Relaxed structures from a DFT study of a vacancy of O in Sc2O3 (Ia-3)

They can include metastable forms and reference structures, such as a clean host or a free molecule. Learned potentials proposed many of the starting structures, and made any amorphous part.

A periodic cell (95 O and 64 Sc atoms), relaxed in r2SCAN:
159
Lattice="0 9.8338 9.8338 -9.8338 -9.8338 0 0 -9.8338 9.8338" pbc="T T T"
O -1.519 -1.169 1.068
O -3.85 -3.398 1.17
O -6.087 -5.98 1.519
Sc -7.375 -7.374 2.46
Sc -4.564 -4.917 2.459
Sc -2.459 -2.458 2.459
Sc -0.354 0.001 2.459
O -8.666 -8.767 3.397
O -6.089 -3.847 3.391
O -3.751 -1.067 3.397
O -5.984 -8.314 3.749
O -3.85 -6.437 3.748
O -1.068 -1.518 3.748
O -1.521 1.174 3.846
O -8.311 -6.09 3.855
O -3.4 -3.748 3.852
Sc -4.92 -2.457 4.562
Sc 0.001 2.46 4.564
Sc -7.376 -9.479 4.916
Sc -2.459 -5.27 4.918
Sc -7.378 -4.562 4.915
Sc -2.46 -0.35 4.915
Sc -4.918 -7.375 5.271
Sc -0.001 -2.457 5.27
O -8.315 -11.002 5.978
O -3.399 -8.665 5.985
O -6.437 -6.085 5.983
O -1.519 -3.748 5.988
O -3.398 1.172 5.984
O -8.768 -8.312 6.084
O -1.067 -6.435 6.082
O -5.988 -3.396 6.082
O -3.851 -1.515 6.083
O -1.069 3.4 6.084
O -8.666 -13.683 6.437
O -6.087 -8.766 6.437
O -3.749 -5.985 6.437
O -8.666 -3.851 6.438
O -1.169 -1.065 6.435
Sc -7.376 -12.29 7.373
Sc -9.481 -9.829 7.368
Sc -4.566 -9.834 7.378
Sc -7.377 -7.373 7.375
Sc -2.457 -7.381 7.371
Sc -5.276 -4.916 7.37
Sc -0.352 -4.918 7.377
Sc -7.376 -2.459 7.376
Sc -2.46 -2.457 7.375
Sc -4.563 0.001 7.375
Sc -2.459 2.46 7.375
Sc -0.354 4.917 7.377
O -8.665 -15.819 8.316
O -6.085 -10.902 8.314
O -1.168 -8.771 8.315
O -8.667 -5.984 8.316
O -3.763 -3.835 8.293
O -6.082 -1.069 8.317
O -1.17 1.066 8.316
O -8.764 -11.345 8.651
O -3.85 -8.316 8.664
O -5.987 -6.437 8.664
O -1.079 -3.406 8.683
O -8.765 -1.521 8.667
O -3.848 1.519 8.668
O -1.069 6.435 8.668
O -6.445 -13.58 8.774
O -3.4 -11.004 8.771
O -8.315 -8.662 8.765
O -1.518 -6.098 8.752
O -6.436 -3.749 8.769
O -3.395 -1.166 8.768
O -1.52 3.747 8.768
Sc -4.919 -12.293 9.483
Sc -0.002 -7.374 9.484
Sc -4.91 -2.459 9.48
Sc -0.001 2.456 9.482
Sc -7.385 -15.103 9.837
Sc -7.373 -10.182 9.831
Sc -2.46 -9.482 9.834
Sc -7.376 -5.27 9.835
Sc -2.486 -4.599 9.794
Sc -7.373 -0.355 9.835
Sc -2.459 0.349 9.835
Sc -2.459 5.27 9.836
Sc -9.832 -12.272 10.164
Sc -4.922 -7.379 10.185
Sc -4.917 2.46 10.187
Sc 0 7.376 10.189
O -8.371 -13.586 10.902
O -6.438 -8.666 10.902
O -3.411 -6.094 10.892
O -8.316 -3.749 10.902
O -1.523 -1.198 10.909
O -6.434 1.167 10.902
O -3.398 3.747 10.902
O -8.76 -16.276 11.007
O -5.989 -11.356 11.002
O -1.067 -8.315 11.001
O -8.768 -6.438 11.004
O -3.803 -3.403 11.001
O -5.976 -1.526 11.005
O -1.067 1.507 11.003
O -8.662 -10.891 11.346
O -3.749 -8.767 11.353
O -6.086 -5.982 11.355
O -8.663 -1.067 11.354
O -3.747 1.064 11.353
O -1.169 5.984 11.355
Sc -9.483 -14.759 12.294
Sc -7.386 -12.291 12.29
Sc -5.272 -9.835 12.291
Sc -7.375 -7.374 12.294
Sc -2.455 -7.367 12.282
Sc -9.482 -4.917 12.293
Sc -4.555 -4.914 12.291
Sc -7.375 -2.46 12.293
Sc -2.48 -2.434 12.312
Sc -5.274 0.004 12.294
Sc -0.35 -0.005 12.296
Sc -2.458 2.456 12.294
O -8.665 -8.768 13.233
O -1.164 -5.976 13.23
O -6.084 -3.849 13.231
O -3.754 -1.053 13.244
O -1.169 3.849 13.23
O -8.766 -13.235 13.584
O -5.983 -8.315 13.582
O -3.846 -6.43 13.579
O -8.767 -3.399 13.583
O -1.069 -1.512 13.591
O -6.443 -11.003 13.679
O -8.314 -6.086 13.684
O -3.408 -3.739 13.693
O -6.44 -1.168 13.683
O -1.519 1.17 13.686
Sc -4.924 -2.455 14.406
Sc 0 2.458 14.398
Sc -2.457 -5.262 14.748
Sc -7.376 -9.481 14.752
Sc -7.376 -4.565 14.75
Sc -2.457 -0.349 14.76
Sc -4.915 -7.373 15.102
Sc -0.003 -2.461 15.104
O -8.315 -11.003 15.819
O -6.436 -6.086 15.819
O -1.522 -3.747 15.823
O -8.767 -8.315 15.921
O -5.985 -3.398 15.922
O -3.85 -1.519 15.925
O -6.084 -8.766 16.27
O -3.749 -5.981 16.27
O -1.169 -1.068 16.276
Sc -9.479 -9.835 17.212
Sc -7.376 -7.377 17.211
Sc -5.272 -4.918 17.213
Sc -2.46 -2.458 17.213
O -3.752 -3.851 18.151
O -5.987 -6.435 18.502
O -8.313 -8.667 18.602

The perfect supercell (192 O and 128 Sc atoms), relaxed in r2SCAN:
320
Lattice="9.8338 9.8338 -9.8338 -9.8338 9.8338 9.8338 9.8338 -9.8338 9.8338" pbc="T T T"
Sc 7.375 7.376 -7.375
Sc 9.48 9.834 -7.375
O 10.9 6.436 -6.085
O 8.766 8.315 -6.085
O 6.436 6.086 -5.984
O 8.314 11.003 -5.984
Sc 12.292 5.27 -4.917
Sc 7.375 9.481 -4.917
Sc 9.833 7.376 -4.564
Sc 4.916 12.293 -4.564
O 8.314 6.086 -3.85
O 6.436 11.003 -3.85
O 3.849 6.436 -3.748
O 5.983 8.315 -3.748
O 6.085 3.85 -3.397
O 11.002 5.984 -3.398
O 8.665 8.767 -3.398
O 3.748 10.901 -3.398
Sc 2.458 2.459 -2.458
Sc 7.375 2.459 -2.458
Sc 12.292 2.459 -2.458
Sc 4.563 4.917 -2.458
Sc 9.48 4.917 -2.458
Sc 14.397 4.917 -2.458
Sc 2.458 7.376 -2.458
Sc 7.375 7.376 -2.458
Sc 5.27 9.834 -2.458
Sc 2.458 12.293 -2.458
Sc 4.563 14.751 -2.458
O 11.002 3.85 -1.519
O 6.085 5.984 -1.519
O 3.748 8.767 -1.519
O 8.665 10.901 -1.519
O 5.983 1.52 -1.169
O 15.817 1.52 -1.169
O 3.849 3.398 -1.169
O 13.683 3.398 -1.169
O 8.766 6.436 -1.169
O 10.9 8.315 -1.169
O 5.983 11.353 -1.169
O 3.849 13.232 -1.169
O 1.519 1.169 -1.067
O 11.353 1.169 -1.067
O 8.314 3.749 -1.067
O 3.397 6.086 -1.067
O 13.231 6.086 -1.067
O 6.436 8.665 -1.067
O 1.519 11.003 -1.067
O 3.397 15.92 -1.067
Sc 9.833 2.459 -0.353
Sc 4.916 7.376 -0.353
Sc 7.375 0.353 0
Sc 17.209 0.353 0
Sc 2.458 4.564 0
Sc 12.292 4.564 0
Sc 7.375 5.27 0
Sc 2.458 9.481 0
Sc 7.375 10.187 0
Sc 2.458 14.398 0
Sc 4.916 2.459 0.353
Sc 14.75 2.459 0.353
Sc -0.001 7.376 0.353
Sc 9.833 7.376 0.353
Sc 4.916 12.293 0.353
Sc -0.001 17.209 0.353
O 3.397 1.169 1.067
O 13.231 1.169 1.067
O 6.436 3.749 1.067
O 1.519 6.086 1.067
O 11.353 6.086 1.067
O 8.314 8.665 1.067
O 3.397 11.003 1.067
O 1.519 15.919 1.067
O -1.068 1.52 1.169
O 8.766 1.52 1.169
O 1.067 3.398 1.169
O 10.9 3.398 1.169
O 5.983 6.436 1.169
O 3.849 8.315 1.169
O -1.068 11.353 1.169
O 1.067 13.232 1.169
O 1.168 -1.067 1.519
O 11.002 -1.067 1.519
O 6.085 1.067 1.519
O 15.919 1.067 1.519
O 3.748 3.85 1.519
O 13.582 3.85 1.519
O -1.169 5.984 1.519
O 8.665 5.984 1.519
O 1.168 8.767 1.519
O 6.085 10.901 1.519
O 3.748 13.684 1.519
O -1.169 15.818 1.519
Sc 2.458 -2.458 2.458
Sc 7.375 -2.458 2.458
Sc 12.292 -2.458 2.458
Sc 4.563 0 2.458
Sc 9.48 0 2.459
Sc 14.397 0 2.459
Sc -2.459 2.459 2.459
Sc 2.458 2.459 2.458
Sc 7.375 2.459 2.459
Sc 12.292 2.459 2.459
Sc 0.353 4.917 2.458
Sc 5.27 4.917 2.459
Sc 10.186 4.917 2.459
Sc -2.459 7.376 2.459
Sc 2.458 7.376 2.458
Sc 7.375 7.376 2.459
Sc -0.354 9.834 2.458
Sc 4.563 9.834 2.458
Sc 9.48 9.834 2.458
Sc -2.459 12.292 2.458
Sc 2.458 12.293 2.458
Sc 0.353 14.751 2.458
O 6.085 -1.067 3.398
O 15.919 -1.067 3.398
O 1.168 1.067 3.398
O 11.002 1.067 3.398
O -1.169 3.85 3.398
O 8.665 3.85 3.398
O 3.748 5.984 3.398
O 13.582 5.984 3.398
O 6.085 8.767 3.398
O 1.168 10.901 3.398
O -1.169 13.684 3.398
O 3.748 15.818 3.398
O 10.9 -3.397 3.748
O 8.766 -1.519 3.748
O 3.849 1.52 3.748
O 13.683 1.52 3.748
O 5.983 3.398 3.748
O 15.817 3.398 3.748
O 1.067 6.436 3.748
O 10.9 6.436 3.748
O -1.068 8.315 3.748
O 8.766 8.315 3.748
O 3.849 11.353 3.748
O 5.983 13.232 3.748
O 6.436 -3.748 3.85
O 3.397 -1.168 3.85
O 13.231 -1.168 3.85
O 8.314 1.169 3.85
O 1.519 3.749 3.85
O 11.353 3.749 3.85
O -3.398 6.086 3.85
O 6.436 6.086 3.85
O 3.397 8.665 3.85
O -1.52 11.003 3.85
O 8.314 11.003 3.85
O 1.519 13.582 3.85
Sc 4.916 -2.458 4.564
Sc 14.75 -2.458 4.564
Sc -0.001 2.459 4.564
Sc 9.833 2.459 4.564
Sc 4.916 7.376 4.564
Sc -0.001 12.293 4.564
Sc 12.292 -4.563 4.917
Sc 7.375 -0.353 4.917
Sc 2.458 0.353 4.917
Sc 12.292 0.353 4.917
Sc -2.459 4.564 4.917
Sc 7.375 4.564 4.917
Sc 2.458 5.27 4.917
Sc 12.292 5.27 4.917
Sc -2.459 9.481 4.917
Sc 7.375 9.481 4.917
Sc 2.458 10.187 4.917
Sc -2.459 14.398 4.917
Sc 9.833 -2.458 5.27
Sc 4.916 2.459 5.27
Sc -0.001 7.376 5.27
Sc 9.833 7.376 5.27
Sc -4.918 12.292 5.27
Sc 4.916 12.293 5.27
O 8.314 -3.748 5.984
O 1.519 -1.168 5.984
O 11.353 -1.168 5.984
O 6.436 1.169 5.984
O 3.397 3.749 5.984
O 13.231 3.749 5.984
O -1.52 6.086 5.984
O 8.314 6.086 5.984
O 1.519 8.665 5.984
O -3.398 11.003 5.984
O 6.436 11.003 5.984
O 3.397 13.582 5.984
O 3.849 -3.397 6.085
O 5.983 -1.519 6.085
O 1.067 1.52 6.086
O 10.9 1.52 6.086
O -1.068 3.398 6.086
O 8.766 3.398 6.085
O -5.985 6.436 6.086
O 3.849 6.436 6.085
O -3.85 8.315 6.086
O 5.984 8.315 6.085
O 1.067 11.353 6.085
O -1.068 13.232 6.086
O 6.085 -5.984 6.436
O 11.002 -3.85 6.436
O 8.665 -1.067 6.436
O 3.748 1.067 6.436
O -3.749 3.85 6.436
O 6.085 3.85 6.436
O 1.168 5.984 6.436
O 11.002 5.984 6.436
O -1.169 8.767 6.436
O 8.665 8.767 6.436
O -6.086 10.901 6.436
O 3.748 10.901 6.436
Sc 7.375 -7.375 7.375
Sc 9.48 -4.917 7.375
Sc 2.458 -2.458 7.375
Sc 7.375 -2.458 7.375
Sc 0.353 0 7.375
Sc 5.27 0 7.375
Sc 10.186 0 7.375
Sc -2.459 2.459 7.375
Sc 2.458 2.459 7.375
Sc 7.375 2.459 7.375
Sc -0.354 4.917 7.375
Sc 4.563 4.917 7.375
Sc 9.48 4.917 7.375
Sc -7.376 7.376 7.375
Sc -2.459 7.376 7.375
Sc 2.458 7.376 7.375
Sc 7.375 7.376 7.375
Sc -4.564 9.834 7.375
Sc 0.353 9.834 7.375
Sc 5.27 9.834 7.375
O 11.002 -5.984 8.315
O 6.085 -3.85 8.314
O 3.748 -1.067 8.314
O 8.665 1.067 8.314
O 1.168 3.85 8.315
O 11.002 3.85 8.315
O -3.749 5.984 8.315
O 6.085 5.984 8.314
O -6.086 8.767 8.315
O 3.748 8.767 8.314
O -1.169 10.901 8.315
O 8.665 10.901 8.315
O 8.766 -3.397 8.665
O 10.9 -1.519 8.665
O 5.983 1.52 8.665
O 3.849 3.398 8.665
O -1.068 6.436 8.665
O 8.766 6.436 8.665
O 1.067 8.315 8.665
O 10.9 8.315 8.665
O 8.314 -6.085 8.767
O 6.436 -1.168 8.767
O 1.519 1.169 8.767
O -1.52 3.749 8.767
O 8.314 3.749 8.767
O 3.397 6.086 8.767
O -3.398 8.665 8.767
O 6.436 8.665 8.767
Sc 9.833 -7.375 9.481
Sc 4.916 -2.458 9.481
Sc -0.001 2.459 9.481
Sc 9.833 2.459 9.481
Sc -4.917 7.376 9.481
Sc 4.916 7.376 9.481
Sc 7.375 -4.563 9.834
Sc 2.458 -0.353 9.834
Sc 7.375 0.353 9.834
Sc 2.458 4.564 9.834
Sc -2.459 5.27 9.834
Sc 7.375 5.27 9.834
Sc -7.376 9.481 9.834
Sc 2.458 9.481 9.834
Sc 4.916 2.459 10.187
Sc -0.001 7.376 10.187
O 6.436 -6.085 10.901
O 8.314 -1.168 10.901
O 3.397 1.169 10.901
O -3.398 3.749 10.901
O 6.436 3.749 10.901
O 1.519 6.086 10.901
O -1.52 8.665 10.901
O 8.314 8.665 10.901
O 5.983 -3.397 11.002
O 3.849 -1.519 11.002
O -1.068 1.52 11.002
O 1.067 3.398 11.002
O -3.85 6.436 11.002
O 5.983 6.436 11.002
O -5.985 8.315 11.002
O 3.849 8.315 11.002
O 1.168 -1.067 11.353
O 6.085 1.067 11.353
O 3.748 3.85 11.353
O -1.169 5.984 11.353
Sc 5.27 -4.917 12.292
Sc 2.458 -2.458 12.292
Sc 4.563 0 12.292
Sc -2.459 2.459 12.292
Sc 2.458 2.459 12.292
Sc -4.564 4.917 12.292
Sc 0.353 4.917 12.292
Sc 5.27 4.917 12.292
O 6.085 -1.067 13.231
O 1.168 1.067 13.231
O -1.169 3.85 13.231
O 3.748 5.984 13.231
O 3.849 1.52 13.582
O 5.983 3.398 13.582
O 3.397 -1.168 13.684
O 1.519 3.749 13.684
Sc 4.916 -2.458 14.398
Sc -0.001 2.459 14.398
Sc 2.458 0.353 14.751
Sc -2.459 4.564 14.751
O 1.519 -1.168 15.818
O 3.397 3.749 15.818
O 1.067 1.52 15.919
O -1.068 3.398 15.919
Sc 0.353 0 17.209

A periodic cell (191 O and 128 Sc atoms, charge +2), relaxed in r2SCAN:
319
Lattice="9.8338 9.8338 -9.8338 -9.8338 9.8338 9.8338 9.8338 -9.8338 9.8338" pbc="T T T"
Sc 7.371 7.372 -7.372
Sc 9.475 9.834 -7.372
Sc 7.375 12.287 -7.376
O 10.893 6.442 -6.077
O 8.76 8.317 -6.072
O 6.424 6.078 -5.987
O 8.309 11.002 -5.981
Sc 12.284 5.276 -4.911
Sc 7.369 9.481 -4.922
Sc 9.835 7.384 -4.559
Sc 4.913 12.288 -4.568
O 8.313 6.092 -3.857
O 3.837 6.427 -3.757
O 5.973 8.305 -3.757
O 6.442 10.999 -3.836
O 6.081 3.85 -3.406
O 11 5.994 -3.391
O 8.649 8.795 -3.361
O 3.74 10.894 -3.41
Sc 7.375 2.462 -2.461
Sc 4.553 4.903 -2.471
Sc 9.483 4.917 -2.458
Sc 7.363 7.341 -2.489
Sc 5.226 9.815 -2.502
Sc 4.564 14.755 -2.455
Sc 12.279 2.459 -2.446
Sc 14.393 4.923 -2.446
Sc 7.349 12.298 -2.447
O 11 3.852 -1.518
O 6.076 5.967 -1.521
O 3.737 8.749 -1.525
O 8.679 10.899 -1.275
O 5.986 1.524 -1.171
O 15.815 1.516 -1.18
O 3.841 3.392 -1.175
O 13.68 3.398 -1.166
O 8.761 6.458 -1.169
O 10.913 8.329 -1.158
O 5.948 11.317 -1.188
O 3.856 13.232 -1.168
O 1.514 1.167 -1.071
O 11.347 1.167 -1.063
O 8.316 3.759 -1.067
O 3.38 6.072 -1.077
O 13.232 6.09 -1.062
O 6.399 8.617 -1.079
O 1.529 11.003 -1.064
O 3.401 15.919 -1.063
Sc 9.83 2.461 -0.35
Sc 4.871 7.335 -0.36
Sc 7.238 10.064 -0.075
Sc 7.374 0.358 -0.002
Sc 17.208 0.351 0.004
Sc 2.449 4.554 0.001
Sc 12.293 4.561 0.002
Sc 7.375 5.274 -0.007
Sc 2.46 9.482 -0.005
Sc 2.453 14.402 0.001
Sc 4.914 2.46 0.349
Sc 9.855 7.382 0.346
Sc 4.913 12.306 0.339
Sc 14.749 2.456 0.352
Sc 0.003 7.375 0.353
Sc -0.004 17.21 0.356
O 3.394 1.172 1.066
O 13.229 1.166 1.065
O 6.436 3.758 1.065
O 1.524 6.085 1.069
O 11.348 6.088 1.06
O 8.38 8.829 1.126
O 3.443 11.005 1.066
O 1.517 15.921 1.072
O -1.07 1.516 1.171
O 8.766 1.52 1.166
O 1.062 3.396 1.171
O 10.897 3.406 1.171
O 5.985 6.449 1.165
O 3.86 8.318 1.166
O -1.066 11.354 1.171
O 1.077 13.228 1.173
O 1.162 -1.062 1.521
O 10.998 -1.085 1.517
O 6.084 1.074 1.517
O 15.916 1.064 1.516
O 13.585 3.849 1.519
O 3.747 3.852 1.518
O -1.165 5.981 1.52
O 8.664 6.041 1.514
O 1.178 8.771 1.516
O 6.183 10.916 1.502
O 3.759 13.69 1.512
O -1.172 15.816 1.522
Sc 2.445 -2.445 2.46
Sc 7.371 -2.441 2.462
Sc 4.562 0.007 2.455
Sc 9.48 0.003 2.455
Sc 14.392 -0.005 2.454
Sc 2.456 2.458 2.459
Sc 7.378 2.461 2.452
Sc 12.292 2.461 2.455
Sc 0.352 4.916 2.461
Sc 5.266 4.909 2.456
Sc 10.187 4.926 2.462
Sc -2.452 7.373 2.459
Sc 2.456 7.375 2.454
Sc 7.341 7.361 2.46
Sc -0.348 9.836 2.457
Sc 4.57 9.829 2.463
Sc -2.457 12.291 2.458
Sc 2.465 12.299 2.461
Sc 0.353 14.752 2.46
Sc 9.579 9.616 2.641
Sc 7.195 12.378 2.609
O 6.081 -1.058 3.401
O 15.912 -1.07 3.398
O 1.163 1.068 3.406
O 11 1.069 3.39
O -1.169 3.848 3.41
O 8.666 3.863 3.39
O 3.752 5.988 3.399
O 13.595 5.971 3.404
O 6.093 8.774 3.394
O 1.181 10.905 3.394
O -1.168 13.682 3.396
O 3.736 15.833 3.401
O 10.88 -3.417 3.738
O 8.765 -1.516 3.745
O 3.847 1.522 3.745
O 13.682 1.514 3.746
O 5.988 3.406 3.743
O 1.073 6.439 3.746
O -1.061 8.318 3.747
O 8.336 10.973 3.666
O 13.218 -1.179 3.84
O 8.315 1.174 3.845
O 15.819 3.394 3.757
O 11.352 3.754 3.847
O 6.443 6.096 3.842
O 10.914 6.446 3.755
O 8.761 8.241 3.797
O 3.41 8.674 3.84
O -1.513 11.005 3.849
O 3.871 11.354 3.75
O 5.916 13.272 3.781
O 1.527 13.585 3.849
O 6.425 -3.736 3.851
O 3.389 -1.162 3.855
O 1.517 3.748 3.856
O -3.39 6.08 3.853
Sc 14.737 -2.468 4.554
Sc 4.912 -2.441 4.574
Sc -0.003 2.456 4.568
Sc 9.834 2.461 4.561
Sc 4.908 7.373 4.565
Sc 0.002 12.295 4.564
Sc 12.28 -4.575 4.911
Sc 7.379 -0.347 4.917
Sc 12.281 0.349 4.903
Sc 2.453 0.353 4.911
Sc -2.461 4.556 4.914
Sc 7.383 4.564 4.919
Sc 2.459 5.27 4.911
Sc 12.301 5.263 4.92
Sc -2.454 9.486 4.916
Sc 7.354 9.473 4.932
Sc 2.457 10.188 4.916
Sc -2.461 14.393 4.908
Sc 9.832 -2.454 5.265
Sc 4.935 2.456 5.254
Sc 9.853 7.333 5.321
Sc 0.003 7.386 5.261
Sc -4.915 12.292 5.267
Sc 4.878 12.293 5.313
O 6.456 11.011 5.95
O 8.312 -3.743 5.99
O 1.507 -1.157 6.004
O 11.349 -1.173 5.977
O 6.442 1.171 5.985
O 3.416 3.749 5.97
O 13.24 3.744 5.985
O -1.52 6.085 5.98
O 8.314 6.076 6.001
O 1.525 8.667 5.98
O -3.398 11.005 5.982
O 3.384 13.587 5.998
O 3.847 -3.394 6.089
O 5.989 -1.517 6.089
O 1.057 1.522 6.104
O 10.901 1.52 6.082
O -1.076 3.379 6.109
O 8.768 3.396 6.084
O -5.979 6.434 6.09
O 3.853 6.44 6.087
O -3.848 8.318 6.088
O 5.991 8.323 6.076
O 1.068 11.351 6.085
O -1.064 13.239 6.085
O 6.079 -5.983 6.446
O 10.994 -3.856 6.426
O 8.667 -1.066 6.434
O 3.759 1.062 6.423
O 6.093 3.851 6.432
O 1.167 5.989 6.432
O -1.166 8.766 6.435
O 8.663 8.769 6.431
O -6.086 10.901 6.439
O 3.75 10.902 6.443
O -3.742 3.833 6.46
O 11.011 5.968 6.45
Sc 2.516 2.445 7.334
Sc -0.371 4.957 7.344
Sc 7.38 -7.375 7.382
Sc 9.483 -4.921 7.379
Sc 2.468 -2.459 7.377
Sc 12.275 -2.467 7.365
Sc 7.382 -2.45 7.386
Sc 0.358 -0.011 7.395
Sc 5.282 -0.002 7.375
Sc 10.187 0.001 7.374
Sc 7.379 2.456 7.377
Sc 12.287 2.459 7.372
Sc 4.58 4.919 7.366
Sc 9.478 4.903 7.389
Sc -7.368 7.375 7.386
Sc -2.466 7.388 7.375
Sc 2.457 7.382 7.371
Sc 7.379 7.372 7.386
Sc -4.562 9.84 7.377
Sc 0.35 9.836 7.377
Sc 5.269 9.829 7.382
O 10.996 -5.989 8.313
O 6.09 -3.848 8.315
O 3.757 -1.065 8.314
O 8.669 1.067 8.317
O 11.005 3.844 8.319
O 1.2 3.877 8.28
O -3.747 5.985 8.318
O 6.085 5.987 8.316
O -6.086 8.77 8.315
O 3.751 8.765 8.312
O -1.17 10.907 8.312
O 8.662 10.899 8.315
O 8.773 -3.403 8.666
O 10.9 -1.517 8.664
O 1.56 1.183 8.743
O 5.984 1.518 8.667
O 3.862 3.403 8.658
O -1.072 6.439 8.664
O 8.764 6.435 8.67
O 1.068 8.309 8.664
O 10.899 8.312 8.667
O 8.313 -6.09 8.761
O 6.443 -1.168 8.768
O 8.315 3.745 8.775
O -1.505 3.756 8.768
O 3.397 6.081 8.772
O -3.399 8.669 8.766
O 6.435 8.664 8.766
Sc 0.119 2.566 9.321
Sc 9.831 -7.38 9.484
Sc 4.931 -2.462 9.481
Sc 9.837 2.454 9.487
Sc -4.922 7.386 9.478
Sc 4.922 7.378 9.486
Sc 7.379 -4.567 9.836
Sc 2.49 -0.356 9.831
Sc 7.381 0.352 9.838
Sc 2.494 4.586 9.821
Sc -2.457 5.282 9.835
Sc 7.373 5.267 9.84
Sc -7.379 9.484 9.835
Sc 2.456 9.478 9.835
Sc 4.92 2.451 10.184
Sc -0.005 7.376 10.186
O 6.44 -6.091 10.902
O 8.321 -1.169 10.903
O 3.397 1.164 10.905
O -3.375 3.745 10.929
O 6.415 3.747 10.9
O 1.497 6.034 10.903
O -1.521 8.666 10.897
O 8.309 8.663 10.907
O 5.99 -3.402 11.004
O 3.869 -1.519 11.002
O 0.92 3.265 11.01
O -3.855 6.442 10.999
O 5.978 6.432 11.006
O -5.989 8.316 11.005
O 3.84 8.304 11
O 3.701 3.844 11.349
O 1.207 -1.093 11.364
O 6.086 1.066 11.353
O -1.181 5.988 11.357
Sc 5.28 -4.924 12.291
Sc 2.501 -2.488 12.291
Sc 4.575 -0.007 12.298
Sc 2.456 2.428 12.296
Sc 0.316 4.912 12.294
Sc 5.26 4.912 12.294
Sc -4.599 4.98 12.282
Sc 2.45 7.364 12.291
O 6.092 -1.07 13.235
O 1.176 1.034 13.247
O -1.225 3.839 13.236
O 3.734 5.972 13.226
O 3.842 1.518 13.58
O 5.98 3.394 13.577
O 3.407 -1.178 13.686
O 1.485 3.73 13.664
Sc 4.929 -2.463 14.405
Sc -0.005 2.451 14.38
Sc 2.479 0.339 14.773
Sc -2.472 4.604 14.796
O 1.52 -1.177 15.823
O 3.386 3.74 15.805
O 1.054 1.513 15.908
O -1.074 3.393 15.904
Sc 0.35 -0.002 17.214
Sc 2.449 2.456 17.207
